Relaxed surfaces of Zn2Ga4FO7 (R3m)

Miller indices refer to the conventional cell with roughly a = 6.0 Å, c = 14.6 Å. A slab's termination, or an adsorbate's site, needn't be the most stable one. Unless it was free, the lattice is the bulk crystal's, which may come from another functional.

A (0001) slab (6 F, 24 Ga, 42 O and 12 Zn atoms), relaxed in r2SCAN with the first 30 atoms held:
84
Lattice="6.0299 0 0 0 10.4441 0 0 0 28.47" pbc="T T F"
Ga 0 3.481 11.813
Ga 3.015 8.703 11.813
Zn 0 0 12.503
Zn 3.015 5.222 12.503
F 3.015 1.741 13.013
F 0 6.963 13.013
O 0 1.929 13.095
O 1.344 4.258 13.095
O 4.686 4.258 13.095
O 3.015 7.151 13.095
O 1.671 9.48 13.095
O 4.359 9.48 13.095
Ga 1.448 2.645 14.285
Ga 4.582 2.645 14.285
Ga 0 5.153 14.285
Ga 1.567 7.867 14.285
Ga 4.463 7.867 14.285
Ga 3.015 10.375 14.285
O 1.685 0.973 15.31
O 4.345 0.973 15.31
O 3.015 3.276 15.31
O 0 3.481 15.337
O 1.33 6.195 15.31
O 4.7 6.195 15.31
O 0 8.498 15.31
O 3.015 8.703 15.337
Zn 0 0 15.751
Zn 3.015 5.222 15.751
Ga 3.015 1.741 16.657
Ga 0 6.963 16.657
Ga 0 10.442 6.795
Zn 3.015 1.727 8.093
Zn 0 6.976 8.078
O 1.362 0.779 8.343
O 4.667 0.779 8.343
O 0 8.887 8.335
F 0 3.447 8.362
F 3.015 8.737 8.362
O 3.015 3.55 8.465
O 1.582 6.059 8.451
O 4.448 6.059 8.451
Ga 1.581 4.401 9.398
Ga 4.449 4.401 9.398
Ga 3.015 6.87 9.396
Ga 0 1.689 9.466
Ga 1.454 9.603 9.464
Ga 4.576 9.603 9.464
O 0 0 10.527
O 1.324 2.691 10.542
O 4.706 2.691 10.542
O 0 4.99 10.542
O 3.015 5.223 10.542
O 1.676 7.957 10.536
O 4.354 7.957 10.536
O 3.015 10.272 10.523
Zn 3.015 1.78 10.937
Zn 0 6.926 10.905
Zn 3.015 8.671 17.331
Zn 0 3.511 17.351
F 0 0.012 17.789
F 3.015 5.201 17.76
O 1.334 7.775 17.848
O 4.696 7.775 17.848
O 3.015 0.161 17.867
O 1.653 2.485 17.859
O 4.377 2.485 17.859
O 0 5.43 17.858
Ga 1.584 0.921 19.105
Ga 4.446 0.921 19.105
Ga 0 8.601 19.092
Ga 3.015 3.421 19.221
Ga 1.446 6.109 19.205
Ga 4.584 6.109 19.205
O 3.015 6.87 19.911
O 0 1.541 20.048
O 1.595 4.391 19.95
O 4.435 4.391 19.95
O 1.351 9.668 20.024
O 4.679 9.668 20.024
O 3.015 1.719 20.078
O 0 6.98 20.083
Zn 0 3.457 20.243
Zn 3.015 8.717 20.204
Ga 0 10.426 21.623

A (0001) slab (3 F, 12 Ga, 21 O and 6 Zn atoms), relaxed in r2SCAN with the first 14 atoms held:
42
Lattice="6.0299 0 0 -3.015 5.2221 0 0 0 27.5641" pbc="T T F"
Ga 0 3.481 11.813
Zn 0 0 12.503
F 3.015 1.741 13.013
O 0 1.929 13.095
O -1.344 4.258 13.095
O 1.344 4.258 13.095
Ga -1.448 2.645 14.285
Ga 1.448 2.645 14.285
Ga 0 5.153 14.285
O 1.685 0.973 15.31
O 4.345 0.973 15.31
O 3.015 3.276 15.31
O 0 3.481 15.337
Zn 0 0 15.751
Ga 0 0 6.743
Zn 3.015 1.741 8.061
O 1.365 0.788 8.308
O 4.665 0.788 8.308
F 0 3.481 8.316
O 3.015 3.646 8.308
Ga 0 1.678 9.433
Ga -1.562 4.383 9.433
Ga 1.562 4.383 9.433
O 0 0 10.501
O -1.338 2.709 10.494
O 1.338 2.709 10.494
O 0 5.026 10.494
Zn 3.015 1.741 10.971
Ga 3.015 1.741 16.75
Zn 0 3.481 17.417
F 0 0 17.713
O 3.015 0.184 17.852
O 1.667 2.519 17.852
O 4.363 2.519 17.852
Ga 1.561 0.901 19.219
Ga 4.469 0.901 19.219
Ga 3.015 3.419 19.219
O 0 1.631 19.936
O -1.602 4.406 19.936
O 1.602 4.406 19.936
O 3.015 1.741 20.09
Zn 0 3.481 20.241

A (10-11) slab (6 F, 24 Ga, 42 O and 12 Zn atoms), relaxed in r2SCAN with the first 34 atoms held:
84
Lattice="5.9647 0 0 -0.1311 10.4058 0 0 0 28.6829" pbc="T T F"
Zn 1.534 0.899 11.346
Zn 4.451 6.102 11.346
Ga 1.477 4.36 11.884
Ga 4.394 9.563 11.884
Zn 4.171 2.444 12.445
Zn 1.123 7.647 12.445
O 4.381 0.614 13.211
F 5.881 3.445 13.157
O 2.678 3.522 13.211
O 1.334 5.817 13.211
F 2.833 8.648 13.157
O 5.595 8.725 13.211
O 1.452 0.85 13.362
O 4.368 6.053 13.362
Ga 2.941 0.045 14.438
Ga 1.477 2.544 14.438
Ga 2.875 5.178 14.389
Ga 5.858 5.248 14.438
Ga 4.394 7.747 14.438
Ga 5.792 10.381 14.389
O 1.334 4.275 15.379
O 4.25 9.478 15.379
O 0.093 1.612 15.553
O 2.82 1.652 15.581
O 4.368 4.495 15.553
O 3.009 6.815 15.553
O 5.737 6.855 15.581
O 1.32 9.698 15.553
Zn 4.451 2.608 16.261
Zn 1.403 7.81 16.261
Ga 1.477 0.865 16.799
Ga 4.394 6.068 16.799
Zn 1.123 4.152 17.359
Zn 4.04 9.355 17.359
Ga 4.791 2.8 6.753
Zn 1.253 0.732 8.088
Zn 4.215 5.959 8.074
F 2.953 1.763 8.358
O 5.75 1.857 8.362
O 4.428 4.116 8.351
F -0.075 6.913 8.419
O 2.775 6.997 8.469
O 1.37 9.388 8.491
O 1.455 4.339 8.577
O 4.401 9.575 8.577
Ga 2.895 8.668 9.38
Ga 4.508 0.819 9.546
Ga -0.021 3.491 9.511
Ga 2.927 3.537 9.518
Ga 1.488 6.06 9.485
Ga -0.089 8.73 9.513
O 4.37 2.57 10.488
O 1.309 7.738 10.521
O 1.448 2.767 10.705
O 0.076 5.096 10.711
O 2.837 5.123 10.725
O 4.381 7.989 10.715
O 3.012 10.34 10.721
O 5.738 10.383 10.737
F 5.857 0.055 17.876
F 2.899 5.068 17.862
O 2.721 0.054 18.037
O 1.353 2.363 18.04
O 5.616 5.198 18.01
O 4.257 7.543 18.02
O 4.412 2.571 18.224
O 1.377 7.819 18.212
Ga 2.895 1.682 19.256
Ga 4.438 4.284 19.342
Ga 5.838 6.932 19.321
Ga 5.892 1.773 19.357
Ga 2.846 7.019 19.456
Ga 1.403 9.444 19.472
O 1.369 0.819 20.119
O 4.303 5.998 20.111
O 1.366 6.104 20.164
O -0.083 8.603 20.219
O 3.03 3.338 20.324
O 4.396 1.031 20.356
O 5.768 3.375 20.42
O 2.803 8.636 20.381
Zn 1.443 4.322 20.59
Zn 4.381 9.573 20.635
Ga 4.313 2.55 21.925
